Relaxed structures from a DFT study of Al(CH3)2Cl2 adsorbed on Al/Ir-terminated IrAl(110)

They can include metastable forms and reference structures, such as a clean host or a free molecule. Learned potentials proposed many of the starting structures, and made any amorphous part.

A slab (Al33C2Cl2H6Ir32), relaxed in rev-vdW-DF2 with the first 32 atoms held:
75
Lattice="10.4141 0 0 -3.4714 9.8185 0 0 0 25" pbc="T T F"
Ir 0.868 1.227 6
Al 3.471 1.227 6
Ir 6.075 1.227 6
Al 8.678 1.227 6
Al 0 3.682 6
Ir 2.603 3.682 6
Al 5.207 3.682 6
Ir 7.81 3.682 6
Ir -0.868 6.136 6
Al 1.736 6.136 6
Ir 4.339 6.136 6
Al 6.943 6.136 6
Al -1.736 8.591 6
Ir 0.868 8.591 6
Al 3.471 8.591 6
Ir 6.075 8.591 6
Al 0 0 8.126
Ir 2.603 0 8.126
Al 5.207 0 8.126
Ir 7.81 0 8.126
Ir -0.868 2.455 8.126
Al 1.736 2.455 8.126
Ir 4.339 2.455 8.126
Al 6.943 2.455 8.126
Al -1.736 4.909 8.126
Ir 0.868 4.909 8.126
Al 3.471 4.909 8.126
Ir 6.075 4.909 8.126
Ir -2.603 7.364 8.126
Al 0 7.364 8.126
Ir 2.603 7.364 8.126
Al 5.207 7.364 8.126
Ir 0.887 1.21 10.207
Ir 6.052 1.256 10.221
Ir 2.638 3.668 10.228
Ir 7.749 3.712 10.24
Ir -0.885 6.146 10.196
Ir 4.372 6.105 10.229
Ir 0.844 8.608 10.207
Ir 6.082 8.586 10.194
Al 3.472 1.232 10.252
Al 8.677 1.235 10.252
Al -0.01 3.686 10.258
Al 5.202 3.675 10.347
Al 1.731 6.141 10.255
Al 6.94 6.142 10.278
Al -1.738 8.594 10.275
Al 3.473 8.586 10.253
Ir 7.818 0.011 12.251
Ir 2.584 0.088 12.336
Ir 9.525 2.463 12.253
Ir 0.836 4.94 12.262
Ir -2.602 7.384 12.273
Ir 2.58 7.367 12.259
Al 5.154 7.413 12.438
Al 1.819 9.785 12.395
Al 10.396 0.024 12.505
Ir 4.227 2.386 12.486
Al 1.633 2.535 12.48
Al -1.718 4.89 12.466
Al 3.393 4.94 12.47
Ir 6.084 4.964 12.518
Al -0.004 7.38 12.481
Al 6.988 2.413 12.608
H 2.957 0.208 14.184
C 3.795 1.054 14.215
Al 5.195 3.65 14.478
C 6.305 5.672 14.647
H 7.19 6.328 14.607
H 4.643 0.518 14.678
H 3.337 1.683 14.992
H 5.464 6.272 15.021
Cl 6.775 2.337 15.305
H 6.591 4.961 15.452
Cl 3.721 4.159 15.951

A slab (Al33C2Cl2H6Ir32), relaxed in rev-vdW-DF2 with the first 32 atoms held:
75
Lattice="10.4141 0 0 -3.4714 9.8185 0 0 0 25" pbc="T T F"
Ir 0.868 1.227 6
Al 3.471 1.227 6
Ir 6.075 1.227 6
Al 8.678 1.227 6
Al 0 3.682 6
Ir 2.603 3.682 6
Al 5.207 3.682 6
Ir 7.81 3.682 6
Ir -0.868 6.136 6
Al 1.736 6.136 6
Ir 4.339 6.136 6
Al 6.943 6.136 6
Al -1.736 8.591 6
Ir 0.868 8.591 6
Al 3.471 8.591 6
Ir 6.075 8.591 6
Al 0 0 8.126
Ir 2.603 0 8.126
Al 5.207 0 8.126
Ir 7.81 0 8.126
Ir -0.868 2.455 8.126
Al 1.736 2.455 8.126
Ir 4.339 2.455 8.126
Al 6.943 2.455 8.126
Al -1.736 4.909 8.126
Ir 0.868 4.909 8.126
Al 3.471 4.909 8.126
Ir 6.075 4.909 8.126
Ir -2.603 7.364 8.126
Al 0 7.364 8.126
Ir 2.603 7.364 8.126
Al 5.207 7.364 8.126
Ir 0.907 1.202 10.22
Ir 6.07 1.232 10.183
Ir 2.576 3.697 10.212
Ir 7.811 3.677 10.19
Ir 4.345 6.129 10.188
Ir -0.902 6.151 10.247
Ir 6.12 8.549 10.237
Ir 0.851 8.618 10.198
Al 3.486 8.608 10.242
Al 3.476 1.238 10.307
Al 8.683 1.224 10.253
Al -0.001 3.676 10.291
Al 5.2 3.674 10.253
Al 1.745 6.142 10.262
Al 6.942 6.117 10.311
Al -1.74 8.58 10.332
Ir 2.643 7.415 12.235
Ir 7.84 0.009 12.254
Ir 9.53 2.43 12.271
Ir 4.378 2.476 12.282
Ir 6.044 4.837 12.28
Ir 0.96 4.893 12.322
Al 0.071 7.37 12.297
Al -0.009 0.025 12.425
Ir 2.575 0.01 12.399
Al 8.644 4.822 12.435
Al 5.205 7.33 12.414
Al 5.272 0.05 12.482
Al 1.759 2.466 12.498
Al 3.507 4.919 12.527
Ir -2.557 7.278 12.543
Al 6.953 2.419 12.601
H 5.582 8.022 14.299
C 6.632 7.647 14.399
Cl 0.468 5.67 14.657
Al -1.391 7.161 14.792
Cl -0.575 9.329 14.902
H 6.54 6.738 15.008
H 7.036 8.467 15.026
C -1.841 6.645 16.628
H 8.091 5.654 16.651
H -2.51 7.361 17.127
H -0.918 6.571 17.223

A slab (Al33C2Cl2H6Ir32), relaxed in rev-vdW-DF2 with the first 32 atoms held:
75
Lattice="10.4141 0 0 -3.4714 9.8185 0 0 0 25" pbc="T T F"
Ir 0.868 1.227 6
Al 3.471 1.227 6
Ir 6.075 1.227 6
Al 8.678 1.227 6
Al 0 3.682 6
Ir 2.603 3.682 6
Al 5.207 3.682 6
Ir 7.81 3.682 6
Ir -0.868 6.136 6
Al 1.736 6.136 6
Ir 4.339 6.136 6
Al 6.943 6.136 6
Al -1.736 8.591 6
Ir 0.868 8.591 6
Al 3.471 8.591 6
Ir 6.075 8.591 6
Al 0 0 8.126
Ir 2.603 0 8.126
Al 5.207 0 8.126
Ir 7.81 0 8.126
Ir -0.868 2.455 8.126
Al 1.736 2.455 8.126
Ir 4.339 2.455 8.126
Al 6.943 2.455 8.126
Al -1.736 4.909 8.126
Ir 0.868 4.909 8.126
Al 3.471 4.909 8.126
Ir 6.075 4.909 8.126
Ir -2.603 7.364 8.126
Al 0 7.364 8.126
Ir 2.603 7.364 8.126
Al 5.207 7.364 8.126
Ir 0.874 1.223 10.204
Ir 6.043 1.243 10.207
Ir 7.819 3.675 10.186
Ir -0.814 6.095 10.235
Ir 4.343 6.144 10.192
Al 6.963 6.153 10.249
Al -1.733 8.58 10.242
Ir 0.881 8.584 10.198
Ir 6.074 8.588 10.185
Al 3.465 1.228 10.302
Al 8.668 1.208 10.252
Al 0.016 3.668 10.311
Ir 2.578 3.699 10.263
Al 5.207 3.689 10.257
Al 1.742 6.13 10.333
Al 3.472 8.597 10.259
Ir 6.134 4.939 12.228
Ir 9.518 2.381 12.258
Ir 4.439 2.459 12.319
Ir -2.554 7.367 12.256
Ir 2.651 7.409 12.303
Ir -0.888 9.755 12.264
Ir 4.342 9.791 12.27
Al -1.716 4.889 12.419
Al 3.519 4.98 12.383
Al 0.053 7.366 12.442
Al 5.211 0.004 12.529
Al 1.705 2.322 12.537
Al 6.983 2.421 12.481
Ir 0.914 4.803 12.536
Al 6.919 9.749 12.54
Al 5.271 7.386 12.552
C -0.303 5.149 14.403
H -1.4 5.37 14.357
Cl 4.213 3.454 14.603
Al 1.969 4.233 14.806
H 0.054 6.035 14.95
H -0.295 4.272 15.077
Cl 1.283 2.143 15.22
H 2.377 6.446 16.029
C 2.198 5.408 16.355
H 3.069 5.089 16.945
H 1.323 5.407 17.022

A slab (Al33C2Cl2H6Ir32), relaxed in rev-vdW-DF2 with the first 32 atoms held:
75
Lattice="10.4141 0 0 -3.4714 9.8185 0 0 0 25" pbc="T T F"
Ir 0.868 1.227 6
Al 3.471 1.227 6
Ir 6.075 1.227 6
Al 8.678 1.227 6
Al 0 3.682 6
Ir 2.603 3.682 6
Al 5.207 3.682 6
Ir 7.81 3.682 6
Ir -0.868 6.136 6
Al 1.736 6.136 6
Ir 4.339 6.136 6
Al 6.943 6.136 6
Al -1.736 8.591 6
Ir 0.868 8.591 6
Al 3.471 8.591 6
Ir 6.075 8.591 6
Al 0 0 8.126
Ir 2.603 0 8.126
Al 5.207 0 8.126
Ir 7.81 0 8.126
Ir -0.868 2.455 8.126
Al 1.736 2.455 8.126
Ir 4.339 2.455 8.126
Al 6.943 2.455 8.126
Al -1.736 4.909 8.126
Ir 0.868 4.909 8.126
Al 3.471 4.909 8.126
Ir 6.075 4.909 8.126
Ir -2.603 7.364 8.126
Al 0 7.364 8.126
Ir 2.603 7.364 8.126
Al 5.207 7.364 8.126
Ir 0.898 1.208 10.212
Ir 6.081 1.226 10.194
Ir 2.606 3.683 10.19
Ir 7.813 3.677 10.194
Ir 4.339 6.133 10.19
Ir -0.896 6.153 10.213
Ir 0.843 8.612 10.214
Ir 6.103 8.569 10.212
Al 3.483 1.237 10.297
Al 8.684 1.223 10.274
Al 0 3.68 10.264
Al 5.21 3.68 10.252
Al 1.732 6.139 10.272
Al 6.937 6.122 10.297
Al -1.733 8.589 10.319
Al 3.473 8.592 10.264
Ir -0.843 2.444 12.272
Ir 4.379 2.496 12.271
Ir 0.861 4.901 12.267
Ir 6.048 4.858 12.271
Ir 2.61 7.373 12.267
Ir 4.357 9.798 12.273
Al 10.401 0.009 12.448
Ir -2.587 7.32 12.376
Ir -0.821 9.817 12.376
Al 5.26 0.027 12.487
Al 1.759 2.496 12.462
Al 3.457 4.919 12.549
Al 8.671 4.85 12.487
Al 0.037 7.338 12.469
Al 5.176 7.328 12.463
Al 6.974 2.432 12.556
Cl 2.534 0.346 14.855
Cl 7.462 7.307 14.857
H 0.211 6.125 15.312
H 1.229 7.575 15.286
C 0.396 7.087 15.819
Al -1.2 8.211 16.035
H 0.77 6.844 16.829
H -2.851 9.374 17.638
C -1.954 8.748 17.757
H -1.222 9.323 18.346
H -2.237 7.868 18.356

A slab (Al33C2Cl2H6Ir32), relaxed in rev-vdW-DF2 with the first 32 atoms held:
75
Lattice="10.4141 0 0 -3.4714 9.8185 0 0 0 25" pbc="T T F"
Ir 0.868 1.227 6
Al 3.471 1.227 6
Ir 6.075 1.227 6
Al 8.678 1.227 6
Al 0 3.682 6
Ir 2.603 3.682 6
Al 5.207 3.682 6
Ir 7.81 3.682 6
Ir -0.868 6.136 6
Al 1.736 6.136 6
Ir 4.339 6.136 6
Al 6.943 6.136 6
Al -1.736 8.591 6
Ir 0.868 8.591 6
Al 3.471 8.591 6
Ir 6.075 8.591 6
Al 0 0 8.126
Ir 2.603 0 8.126
Al 5.207 0 8.126
Ir 7.81 0 8.126
Ir -0.868 2.455 8.126
Al 1.736 2.455 8.126
Ir 4.339 2.455 8.126
Al 6.943 2.455 8.126
Al -1.736 4.909 8.126
Ir 0.868 4.909 8.126
Al 3.471 4.909 8.126
Ir 6.075 4.909 8.126
Ir -2.603 7.364 8.126
Al 0 7.364 8.126
Ir 2.603 7.364 8.126
Al 5.207 7.364 8.126
Ir 0.865 1.232 10.194
Ir 6.072 1.226 10.19
Ir 2.598 3.683 10.194
Ir 7.78 3.701 10.212
Ir 4.364 6.116 10.214
Ir -0.896 6.158 10.213
Ir 0.868 8.594 10.19
Ir 6.103 8.574 10.214
Al 3.469 1.229 10.252
Al 8.679 1.229 10.264
Al -0.005 3.686 10.274
Al 5.195 3.672 10.297
Al 1.733 6.135 10.264
Al 6.94 6.138 10.319
Al -1.73 8.606 10.297
Al 3.475 8.588 10.272
Ir 7.817 0.009 12.267
Ir 2.63 0.051 12.271
Ir 4.3 2.413 12.271
Ir 9.521 2.465 12.273
Ir 0.849 4.929 12.273
Ir 2.597 7.354 12.267
Al -1.722 4.899 12.447
Ir 6.028 4.911 12.376
Ir 7.793 7.407 12.376
Al 0.008 0.059 12.487
Al 6.919 2.413 12.462
Al 3.418 4.882 12.487
Al 0.031 7.399 12.463
Al 5.17 7.39 12.47
Al 1.75 9.808 12.548
Al 1.704 2.477 12.556
Cl 6.143 4.558 14.855
Cl -2.254 7.414 14.856
H 3.971 7.143 15.3
H 4.992 8.592 15.3
C 4.81 7.636 15.818
Al 6.406 6.511 16.035
H 4.448 7.891 16.831
H 8.053 5.346 17.641
C 7.16 5.977 17.757
H 6.424 5.41 18.35
H 7.448 6.858 18.352
